Relaxed crystal structures

DyAlO3 (Pnma), relaxed in r2SCAN:
{"group": "Pnma", "cell": {"a": 5.315, "b": 7.377, "c": 5.172}, "sites": [["Dy", "4c", 0.0521, 0.25, 0.4876], ["Al", "4a", 0, 0, 0], ["O", "4c", 0.4785, 0.25, 0.5845], ["O", "8d", 0.2073, 0.5446, 0.7072]]}

DyBO3 (Pnma), relaxed in r2SCAN:
{"group": "Pnma", "cell": {"a": 5.531, "b": 4.962, "c": 7.745}, "sites": [["Dy", "4c", 0.7613, 0.25, 0.4133], ["B", "4c", 0.9218, 0.25, 0.7669], ["O", "4c", 0.9058, 0.25, 0.9413], ["O", "8d", 0.916, 0.4873, 0.6767]]}

LaDyO3 (P3m1), relaxed in r2SCAN:
{"group": "P3m1", "cell": {"a": 3.8, "c": 5.983}, "sites": [["La", "1b", "1/3", "2/3", 0.255], ["Dy", "1c", "2/3", "1/3", 0.7616], ["O", "1a", 0, 0, 1.0219], ["O", "1b", "1/3", "2/3", 0.6889], ["O", "1c", "2/3", "1/3", 0.3921]]}

SrDyAlO4 (I4mm), relaxed in r2SCAN:
{"group": "I4mm", "cell": {"a": 3.69, "c": 12.106}, "sites": [["Al", "2a", 0, 0, 0], ["Sr", "2a", 0, 0, 0.3554], ["Dy", "2a", 0, 0, 0.6395], ["O", "2a", 0, 0, 0.1612], ["O", "2a", 0, 0, 0.8288], ["O", "4b", 0, 0.5, 0.0091]]}

Ca4Dy2NiAl2O11 (Immm), relaxed in r2SCAN:
{"group": "Immm", "cell": {"a": 10.99, "b": 3.557, "c": 11.812}, "sites": [["Ni", "2a", 0, 0, 0], ["Al", "4e", 0.3331, 0, 0], ["Dy", "4i", 0, 0, 0.3546], ["Ca", "8m", 0.3308, 0, 0.3572], ["O", "4e", 0.1651, 0, 0], ["O", "2b", 0, 0.5, 0.5], ["O", "4f", 0.3382, 0.5, 0], ["O", "4i", 0, 0, 0.1614], ["O", "8m", 0.3459, 0, 0.1677]]}

Sr4Dy2NiAl2O11 (Immm), relaxed in r2SCAN:
{"group": "Immm", "cell": {"a": 11.16, "b": 3.642, "c": 12.294}, "sites": [["Ni", "2a", 0, 0, 0], ["Al", "4e", 0.3356, 0, 0], ["Dy", "4i", 0, 0, 0.3613], ["Sr", "8m", 0.3323, 0, 0.3559], ["O", "4e", 0.1661, 0, 0], ["O", "2b", 0, 0.5, 0.5], ["O", "4f", 0.3437, 0.5, 0], ["O", "4i", 0, 0, 0.1603], ["O", "8m", 0.351, 0, 0.1607]]}

Sr4Dy2NiAl2O11 (C2/m), no spin, relaxed in r2SCAN:
{"group": "C2/m", "cell": {"a": 12.878, "b": 3.625, "c": 11.151, "beta": 106.01}, "sites": [["Ni", "2a", 0, 0, 0], ["Al", "4i", -0.0075, 0, 0.3331], ["Dy", "4i", 0.6411, 0, 0.5401], ["Sr", "4i", 0.6462, 0, 0.8806], ["Sr", "4i", 0.6436, 0, 0.2181], ["O", "4i", -0.0009, 0, 0.1674], ["O", "2c", 0, 0, 0.5], ["O", "4i", 0.5039, 0, 0.3434], ["O", "4i", 0.1538, 0, 0.0504], ["O", "4i", 0.1737, 0, 0.4086], ["O", "4i", 0.1605, 0, 0.7019]]}

Ca4Dy2NiAl2O11 (C2/m), no spin, relaxed in r2SCAN:
{"group": "C2/m", "cell": {"a": 12.394, "b": 3.554, "c": 10.986, "beta": 107.05}, "sites": [["Ni", "2a", 0, 0, 0], ["Al", "4i", -0.0024, 0, 0.3307], ["Dy", "4i", 0.6426, 0, 0.5472], ["Ca", "4i", 0.6471, 0, 0.882], ["Ca", "4i", 0.642, 0, 0.2133], ["O", "4i", -0.0011, 0, 0.1649], ["O", "2c", 0, 0, 0.5], ["O", "4i", 0.5017, 0, 0.3383], ["O", "4i", 0.1597, 0, 0.0531], ["O", "4i", 0.17, 0, 0.4017], ["O", "4i", 0.1673, 0, 0.7098]]}

Sr4Dy2NiAl2O11 (C2/m), relaxed in r2SCAN:
{"group": "C2/m", "cell": {"a": 12.878, "b": 3.625, "c": 11.151, "beta": 106.01}, "sites": [["Ni", "2a", 0, 0, 0], ["Al", "4i", -0.0075, 0, 0.3331], ["Dy", "4i", 0.6411, 0, 0.5401], ["Sr", "4i", 0.6461, 0, 0.8806], ["Sr", "4i", 0.6436, 0, 0.218], ["O", "4i", -0.0009, 0, 0.1674], ["O", "2c", 0, 0, 0.5], ["O", "4i", 0.5039, 0, 0.3434], ["O", "4i", 0.1538, 0, 0.0504], ["O", "4i", 0.1737, 0, 0.4086], ["O", "4i", 0.1605, 0, 0.7019]]}

Sr4Dy2NiGa2O11 (C2/m), relaxed in r2SCAN:
{"group": "C2/m", "cell": {"a": 13.024, "b": 3.673, "c": 11.39, "beta": 106.06}, "sites": [["Ni", "2a", 0, 0, 0], ["Ga", "4i", -0.0131, 0, 0.3286], ["Dy", "4i", 0.6426, 0, 0.5351], ["Sr", "4i", 0.6472, 0, 0.8834], ["Sr", "4i", 0.642, 0, 0.2169], ["O", "4i", -0.0022, 0, 0.162], ["O", "2c", 0, 0, 0.5], ["O", "4i", 0.5086, 0, 0.3433], ["O", "4i", 0.1535, 0, 0.0502], ["O", "4i", 0.1792, 0, 0.4138], ["O", "4i", 0.1665, 0, 0.7047]]}

Sr2Ca2Dy2NiAl2O11 (C2/m), relaxed in r2SCAN:
{"group": "C2/m", "cell": {"a": 12.607, "b": 3.592, "c": 11.068, "beta": 106.59}, "sites": [["Ni", "2a", 0, 0, 0], ["Al", "4i", 0.0005, 0, 0.3341], ["Dy", "4i", 0.6425, 0, 0.5466], ["Sr", "4i", 0.646, 0, 0.8806], ["Ca", "4i", 0.6426, 0, 0.2174], ["O", "4i", 0.0035, 0, 0.1681], ["O", "2c", 0, 0, 0.5], ["O", "4i", 0.5046, 0, 0.3417], ["O", "4i", 0.1553, 0, 0.0556], ["O", "4i", 0.1708, 0, 0.4034], ["O", "4i", 0.1657, 0, 0.7044]]}

Sr2Ca2Dy2NiAl2O11 (C2/m), relaxed in r2SCAN:
{"group": "C2/m", "cell": {"a": 12.798, "b": 3.638, "c": 11.145, "beta": 107.32}, "sites": [["Ni", "2a", 0, 0, 0], ["Al", "4i", -0.0014, 0, 0.3375], ["Ca", "4i", 0.659, 0, 0.5509], ["Sr", "4i", 0.638, 0, 0.8766], ["Dy", "4i", 0.6405, 0, 0.204], ["O", "4i", 0.003, 0, 0.1824], ["O", "2b", 0, 0.5, 0], ["O", "4i", 0.4956, 0, 0.3706], ["O", "4i", 0.1724, 0, 0.0884], ["O", "4i", 0.1531, 0, 0.4012], ["O", "4i", 0.1674, 0, 0.7025]]}
